Relaxed crystal structures

ScRu2Ge (Fm-3m), relaxed in r2SCAN:
{"group": "Fm-3m", "cell": {"a": 6.164}, "sites": [["Sc", "4b", 0.5, 0.5, 0.5], ["Ge", "4a", 0, 0, 0], ["Ru", "8c", 0.25, 0.25, 0.25]]}

Sc3Ru3GeSi2 (P-62m), relaxed in r2SCAN:
{"group": "P-62m", "cell": {"a": 6.888, "c": 3.443}, "sites": [["Sc", "3g", 0.596, 0, 0.5], ["Ru", "3f", 0.2575, 0, 0], ["Si", "2c", "1/3", "2/3", 0], ["Ge", "1b", 0, 0, 0.5]]}

Sc2Ir2GeSi (Pmc21), relaxed in r2SCAN:
{"group": "Pmc2_1", "cell": {"a": 4.088, "b": 7.372, "c": 6.487}, "sites": [["Sc", "2a", 0, 0.4395, 0.013], ["Sc", "2b", 0.5, 0.0637, 0.9876], ["Ir", "2a", 0, 0.8015, 0.1723], ["Ir", "2b", 0.5, 0.6824, 0.8501], ["Ge", "2a", 0, 0.1319, 0.2876], ["Si", "2b", 0.5, 0.3739, 0.7148]]}

Sc2Mo3GeB2 (I-42m), relaxed in r2SCAN:
{"group": "I-42m", "cell": {"a": 6.177, "c": 11.897}, "sites": [["Sc", "8i", 0.1777, 0.1777, 0.8879], ["Mo", "8i", 0.1807, 0.1807, 0.6287], ["Mo", "4d", 0, 0.5, 0.25], ["Ge", "4c", 0, 0.5, 0], ["B", "8i", 0.3925, 0.3925, 0.7506]]}

Sc2Mo3GeB2 (I4cm), relaxed in r2SCAN:
{"group": "I4cm", "cell": {"a": 6.134, "c": 12.055}, "sites": [["Sc", "8c", 0.172, 0.672, 0.143], ["Mo", "8c", 0.1726, 0.6726, 0.8779], ["Mo", "4a", 0, 0, -0.0045], ["Ge", "4a", 0, 0, 0.2656], ["B", "8c", 0.3853, 0.8853, -0.0006]]}

Sc3Re2GeB2 (I4cm), relaxed in r2SCAN:
{"group": "I4cm", "cell": {"a": 6.179, "c": 11.9}, "sites": [["Sc", "8c", 0.1611, 0.6611, 0.143], ["Re", "8c", 0.1626, 0.6626, 0.8639], ["Sc", "4a", 0, 0, 0.9924], ["Ge", "4a", 0, 0, 0.2603], ["B", "8c", 0.3825, 0.8825, 0.9819]]}

Sc3Re2GeB2 (Fmm2), relaxed in r2SCAN:
{"group": "Fmm2", "cell": {"a": 8.822, "b": 8.664, "c": 12.219}, "sites": [["Sc", "8d", 0.175, 0, 0.14], ["Sc", "8c", 0, 0.1729, 0.6286], ["Re", "8d", 0.1749, 0, 0.8801], ["Sc", "8c", 0, 0.1752, 0.369], ["Re", "8b", 0.25, 0.25, -0.0063], ["Ge", "8b", 0.25, 0.25, 0.2595], ["B", "8d", 0.3665, 0, -0.0022], ["B", "8c", 0, 0.3965, 0.4964]]}

Sc9W11Ge4Si12 (Pm), relaxed in r2SCAN:
{"group": "Pm", "cell": {"a": 6.619, "b": 12.73, "c": 6.803, "beta": 89.95}, "sites": [["Sc", "1a", 0.342, 0, 0.004], ["W", "1a", 0.842, 0, 0.5145], ["W", "1b", 0.6556, 0.5, 1.0045], ["W", "1b", 0.1554, 0.5, 0.512], ["Sc", "2c", 0.9959, 0.1593, 0.1846], ["Sc", "2c", 0.4943, 0.158, 0.3347], ["Sc", "2c", 0.0042, 0.3406, 0.8364], ["Sc", "2c", 0.5026, 0.3406, 0.6802], ["W", "2c", 0.6671, 0.13, 0.8439], ["W", "2c", 0.1624, 0.1299, 0.6722], ["W", "2c", 0.3278, 0.3745, 0.1695], ["W", "2c", 0.8284, 0.3728, 0.3482], ["Si", "1a", 0.1987, 0, 0.3741], ["Si", "1a", 0.7067, 0, 0.1567], ["Si", "1b", 0.7993, 0.5, 0.6552], ["Si", "1b", 0.2993, 0.5, 0.8616], ["Ge", "1a", 0.9634, 0, 0.895], ["Ge", "1a", 0.468, 0, 0.6241], ["Ge", "1b", 0.0259, 0.5, 0.1236], ["Ge", "1b", 0.5276, 0.5, 0.3933], ["Si", "2c", 0.1643, 0.2953, 0.4694], ["Si", "2c", 0.6635, 0.296, 0.0477], ["Si", "2c", 0.8291, 0.2083, 0.5499], ["Si", "2c", 0.331, 0.2103, 0.9687]]}

Sc9Mo11Ge4Si12 (Pm), relaxed in r2SCAN:
{"group": "Pm", "cell": {"a": 6.619, "b": 12.754, "c": 6.814, "beta": 89.91}, "sites": [["Sc", "1a", 0.342, 0, 0.004], ["Mo", "1a", 0.8408, 0, 0.5117], ["Mo", "1b", 0.6587, 0.5, 0.0029], ["Mo", "1b", 0.1587, 0.5, 0.5158], ["Sc", "2c", 0.998, 0.1585, 0.1847], ["Sc", "2c", 0.497, 0.1576, 0.3347], ["Sc", "2c", 0.0039, 0.342, 0.8372], ["Sc", "2c", 0.5023, 0.3414, 0.6805], ["Mo", "2c", 0.6674, 0.1302, 0.8424], ["Mo", "2c", 0.1652, 0.13, 0.6749], ["Mo", "2c", 0.3281, 0.3743, 0.1724], ["Mo", "2c", 0.8284, 0.3722, 0.3466], ["Si", "1a", 0.1982, 0, 0.3774], ["Si", "1a", 0.709, 0, 0.1549], ["Si", "1b", 0.8005, 0.5, 0.6525], ["Si", "1b", 0.3011, 0.5, 0.8658], ["Ge", "1a", 0.9614, 0, 0.8891], ["Ge", "1a", 0.4698, 0, 0.625], ["Ge", "1b", 0.027, 0.5, 0.1294], ["Ge", "1b", 0.5289, 0.5, 0.3894], ["Si", "2c", 0.1634, 0.2958, 0.4712], ["Si", "2c", 0.6627, 0.2963, 0.0472], ["Si", "2c", 0.8324, 0.2078, 0.5497], ["Si", "2c", 0.3326, 0.2109, 0.9702]]}

Sc9Ti3Mo8Ge4Si12 (Pm), relaxed in r2SCAN:
{"group": "Pm", "cell": {"a": 6.635, "b": 12.851, "c": 6.809, "beta": 90.03}, "sites": [["Sc", "1a", 0.342, 0, 0.004], ["Ti", "1a", 0.843, 0, 0.516], ["Ti", "1b", 0.6613, 0.5, 0.0177], ["Ti", "1b", 0.1615, 0.5, 0.5004], ["Sc", "2c", 0.0032, 0.157, 0.1831], ["Sc", "2c", 0.5042, 0.1574, 0.3371], ["Sc", "2c", 0.0031, 0.3449, 0.8346], ["Sc", "2c", 0.5034, 0.3445, 0.6827], ["Mo", "2c", 0.6664, 0.1302, 0.8343], ["Mo", "2c", 0.1647, 0.1297, 0.6799], ["Mo", "2c", 0.3412, 0.3729, 0.1801], ["Mo", "2c", 0.841, 0.3723, 0.3384], ["Si", "1a", 0.2013, 0, 0.3801], ["Si", "1a", 0.7129, 0, 0.1488], ["Si", "1b", 0.8028, 0.5, 0.6469], ["Si", "1b", 0.3024, 0.5, 0.8706], ["Ge", "1a", 0.9605, 0, 0.887], ["Ge", "1a", 0.4681, 0, 0.6249], ["Ge", "1b", 0.0392, 0.5, 0.1248], ["Ge", "1b", 0.5399, 0.5, 0.3933], ["Si", "2c", 0.1699, 0.2913, 0.4712], ["Si", "2c", 0.6695, 0.2914, 0.0463], ["Si", "2c", 0.8377, 0.21, 0.5462], ["Si", "2c", 0.3371, 0.212, 0.9714]]}

Sc9Ta3Mo8Ge4Si12 (Pm), relaxed in r2SCAN:
{"group": "Pm", "cell": {"a": 6.661, "b": 12.828, "c": 6.844, "beta": 90.04}, "sites": [["Sc", "1a", 0.342, 0, 0.004], ["Ta", "1a", 0.8424, 0, 0.516], ["Ta", "1b", 0.6591, 0.5, 0.0151], ["Ta", "1b", 0.1596, 0.5, 0.5054], ["Sc", "2c", 0.0017, 0.1572, 0.1857], ["Sc", "2c", 0.5027, 0.1566, 0.3367], ["Sc", "2c", 0.004, 0.3438, 0.8354], ["Sc", "2c", 0.5032, 0.3436, 0.6847], ["Mo", "2c", 0.6665, 0.13, 0.8384], ["Mo", "2c", 0.1635, 0.1293, 0.6778], ["Mo", "2c", 0.3379, 0.3733, 0.1765], ["Mo", "2c", 0.8381, 0.3725, 0.3433], ["Si", "1a", 0.2029, 0, 0.3775], ["Si", "1a", 0.7092, 0, 0.149], ["Si", "1b", 0.8001, 0.5, 0.6513], ["Si", "1b", 0.3001, 0.5, 0.8687], ["Ge", "1a", 0.962, 0, 0.8928], ["Ge", "1a", 0.4651, 0, 0.6273], ["Ge", "1b", 0.0372, 0.5, 0.1245], ["Ge", "1b", 0.5378, 0.5, 0.396], ["Si", "2c", 0.1697, 0.2916, 0.4713], ["Si", "2c", 0.6684, 0.2916, 0.0487], ["Si", "2c", 0.835, 0.21, 0.5493], ["Si", "2c", 0.3351, 0.211, 0.9714]]}
